Relaxed structures from a DFT study of these cases:
- an inhibitor layer of pivalic acid (bound by tBuCOOH + OH* → C5H9O2* + H2O) on amorphous Al2O3 with 7.2 OH per nm²
- a full inhibitor layer of pivalic acid (bound by tBuCOOH + OH* → C5H9O2* + H2O) on amorphous Al2O3 with 7.2 OH per nm²

They can include metastable forms and reference structures, such as a clean host or a free molecule. Learned potentials proposed many of the starting structures, and made any amorphous part.

A slab (Al36H14O61), relaxed in r2SCAN+rVV10 with the first 52 atoms held:
111
Lattice="10.3634 0 0 -0.0736 10.699 0 0 0 30" pbc="T T F"
H 0.559 4.656 6
H 9.607 0.713 6.199
H 5.632 10.403 6.731
O 0.467 5.129 6.829
O 9.748 10.666 6.761
H 9.216 6.821 7.071
O 5.081 10.394 7.52
H 5.85 3.325 7.611
H 1.074 0.032 7.696
O 8.667 6.339 7.703
O 9.895 2.857 7.856
O 7.309 9.059 7.923
O 7.394 1.112 8.008
O 5.21 2.731 8.013
O 2.407 3.369 8.13
Al 9.449 4.684 8.081
Al 1.776 5.05 8.104
O 2.843 6.349 8.106
Al 8.641 10.293 8.097
O 1.708 0.529 8.281
Al 1.059 2.227 8.485
Al 5.694 1.061 8.626
O 7.882 4.029 8.639
O 9.609 8.793 8.656
Al 8.473 2.212 8.85
Al 5.698 9.097 8.78
Al 8.071 7.672 8.858
O 3.776 9.044 9.201
Al 3.864 3.176 9.336
O 0.419 4.942 9.326
O 9.387 0.712 9.424
Al 3.141 7.388 9.432
O 4.031 1.361 9.509
O 6.329 7.542 9.528
Al 2.936 10.63 9.5
O 5.972 10.427 9.972
Al 6.879 4.149 10.114
O 0.801 2.328 10.245
O 5.134 4.168 10.174
Al 10.305 8.272 10.16
O 1.593 7.613 10.329
O 9.011 7.104 10.36
O 7.605 2.534 10.503
O 2.728 4.054 10.619
Al 0.226 0.58 10.739
O 4.096 6.629 10.674
Al 0.954 4.024 10.781
O 1.936 10.629 10.955
O 7.274 5.504 11.122
Al 5.875 6.843 11.183
O 9.971 9.604 11.252
Al 4.009 4.947 11.604
Al 5.876 10.12 11.64
Al 8.895 5.929 11.706
O 10.07 4.555 11.959
Al 8.003 1.817 12.093
Al 1.991 7.278 12.08
O 9.725 1.316 12.201
O 6.366 8.453 12.193
O 4.378 10.544 12.496
O 6.865 0.555 12.586
O 2.478 5.652 12.566
O 5.235 5.975 12.62
O 0.281 7.433 12.669
Al 2.546 10.4 12.687
O 4.489 3.604 12.811
Al 10.1 9.137 12.902
O 2.747 8.531 13.068
O 7.599 3.12 13.176
O 2.297 1.444 13.296
O 8.628 5.929 13.515
O 0.888 10.242 13.525
Al 0.37 1.228 13.714
Al 3.503 2.55 13.797
Al 6.009 3.343 13.811
Al 9.706 4.35 13.835
Al 7.072 8.514 13.872
Al 5.362 0.236 14.033
O 8.821 8.612 13.956
Al 2.26 5.395 14.296
Al 5.143 6.154 14.323
O 0.224 2.891 14.365
O 5.055 1.912 14.497
Al 9.954 7.051 14.46
O 0.562 5.528 14.556
H 1.611 3.337 14.827
O 2.576 3.714 14.802
O 6.5 7.151 14.802
O 6.618 9.988 14.791
O 9.408 0.845 14.93
O 6.036 4.726 14.934
O 3.498 6.553 14.882
Al 2.854 8.348 14.937
O 3.885 10.003 14.901
Al 7.654 5.63 15.101
O 0.989 8.057 15.177
O 8.65 4.157 15.354
Al 8.026 10.663 15.684
Al 9.24 2.51 15.781
O 8.858 6.758 15.946
H 3.899 10.083 15.871
H 0.824 8.405 16.061
O 7.602 1.6 16.297
H 8.563 7.601 16.35
O 3.046 8.611 16.686
O 8.425 9.419 16.83
H 7.058 1.844 17.046
O 10.13 2.429 17.257
H 3.011 7.877 17.297
H 0.14 3.222 17.638
H 8.937 9.658 17.604

A slab (Al36C15H38O64), relaxed in r2SCAN+rVV10 with the first 52 atoms held:
153
Lattice="10.3634 0 0 -0.0736 10.699 0 0 0 30" pbc="T T F"
H 0.559 4.656 6
H 9.607 0.713 6.199
H 5.632 10.403 6.731
O 0.467 5.129 6.829
O 9.748 10.666 6.761
H 9.216 6.821 7.071
O 5.081 10.394 7.52
H 5.85 3.325 7.611
H 1.074 0.032 7.696
O 8.667 6.339 7.703
O 9.895 2.857 7.856
O 7.309 9.059 7.923
O 7.394 1.112 8.008
O 5.21 2.731 8.013
O 2.407 3.369 8.13
Al 9.449 4.684 8.081
Al 1.776 5.05 8.104
O 2.843 6.349 8.106
Al 8.641 10.293 8.097
O 1.708 0.529 8.281
Al 1.059 2.227 8.485
Al 5.694 1.061 8.626
O 7.882 4.029 8.639
O 9.609 8.793 8.656
Al 8.473 2.212 8.85
Al 5.698 9.097 8.78
Al 8.071 7.672 8.858
O 3.776 9.044 9.201
Al 3.864 3.176 9.336
O 0.419 4.942 9.326
O 9.387 0.712 9.424
Al 3.141 7.388 9.432
O 4.031 1.361 9.509
O 6.329 7.542 9.528
Al 2.936 10.63 9.5
O 5.972 10.427 9.972
Al 6.879 4.149 10.114
O 0.801 2.328 10.245
O 5.134 4.168 10.174
Al 10.305 8.272 10.16
O 1.593 7.613 10.329
O 9.011 7.104 10.36
O 7.605 2.534 10.503
O 2.728 4.054 10.619
Al 0.226 0.58 10.739
O 4.096 6.629 10.674
Al 0.954 4.024 10.781
O 1.936 10.629 10.955
O 7.274 5.504 11.122
Al 5.875 6.843 11.183
O 9.971 9.604 11.252
Al 4.009 4.947 11.604
Al 5.874 10.129 11.645
Al 8.887 5.936 11.685
O 10.066 4.574 11.935
Al 8.039 1.798 12.113
Al 1.988 7.291 12.078
O 6.372 8.449 12.183
O 9.757 1.277 12.273
O 2.482 5.663 12.548
O 4.384 10.53 12.539
O 6.888 0.532 12.594
O 5.241 5.969 12.613
O 0.284 7.462 12.67
Al 2.533 10.414 12.672
O 4.491 3.602 12.82
Al 10.099 9.167 12.901
O 2.735 8.548 13.068
O 2.327 1.439 13.247
O 7.606 3.125 13.165
O 8.632 5.979 13.477
O 0.885 10.236 13.573
Al 3.523 2.519 13.798
Al 6.017 3.341 13.793
Al 9.715 4.389 13.775
Al 7.086 8.506 13.845
Al 0.433 1.21 13.907
O 8.833 8.662 13.984
Al 5.383 0.18 14.074
O 0.193 2.928 14.328
Al 2.281 5.392 14.273
Al 5.156 6.149 14.311
Al 9.988 7.061 14.443
O 5.091 1.882 14.489
O 0.587 5.543 14.513
H 1.606 3.35 14.767
O 2.577 3.708 14.778
O 6.508 7.155 14.793
O 6.664 9.949 14.819
O 6.054 4.727 14.921
O 3.512 6.556 14.853
Al 2.853 8.338 14.927
O 9.148 0.987 15.049
O 4.046 9.783 15.006
Al 7.665 5.67 15.07
O 1.005 8.081 15.188
O 8.689 4.236 15.292
O 1.421 1.09 15.768
Al 9.263 2.65 15.754
Al 8.099 10.432 15.762
O 8.897 6.734 15.913
H 0.716 8.486 16.018
H 4.378 9.735 15.958
H 8.715 7.611 16.329
H 3.733 0.929 16.572
O 8.959 9.203 16.691
C 1.229 1.743 16.817
O 2.922 8.208 16.789
O 0.206 2.492 17.019
H 3.888 2.646 16.971
O 7.955 2.582 17.1
O 7.37 0.453 17.261
C 3.641 1.659 17.369
O 4.779 9.248 17.446
H 3.796 5.721 17.49
C 3.895 8.399 17.617
H 8.809 9.304 17.634
C 7.509 1.61 17.759
H 5.457 6.226 17.86
H 1.974 10.168 17.913
C 2.234 1.638 17.957
H 4.366 1.403 18.14
C 4.45 6.112 18.273
H 2.187 3.745 18.483
C 1.97 0.283 18.633
H 1.839 6.861 18.608
C 3.921 7.451 18.815
C 2.067 2.772 18.964
H 5.428 3.052 18.964
H 6.94 3.963 18.991
H 0.975 0.259 19.085
H 4.498 5.381 19.083
C 7.213 1.823 19.234
H 5.596 0.355 19.31
H 2.708 0.12 19.423
H 1.086 2.749 19.438
C 6.412 3.115 19.427
C 2.511 7.248 19.374
H 9.113 2.867 19.477
H 5.864 8.129 19.5
H 9.222 1.12 19.742
H 2.83 2.678 19.741
C 6.509 0.617 19.845
H 2.098 8.187 19.752
H 7.075 10.433 19.816
C 8.595 2.002 19.892
C 4.86 7.976 19.896
H 2.544 6.536 20.202
H 4.51 8.931 20.292
H 6.278 3.298 20.495
H 4.912 7.261 20.72
H 6.264 0.827 20.889
H 8.461 2.145 20.966
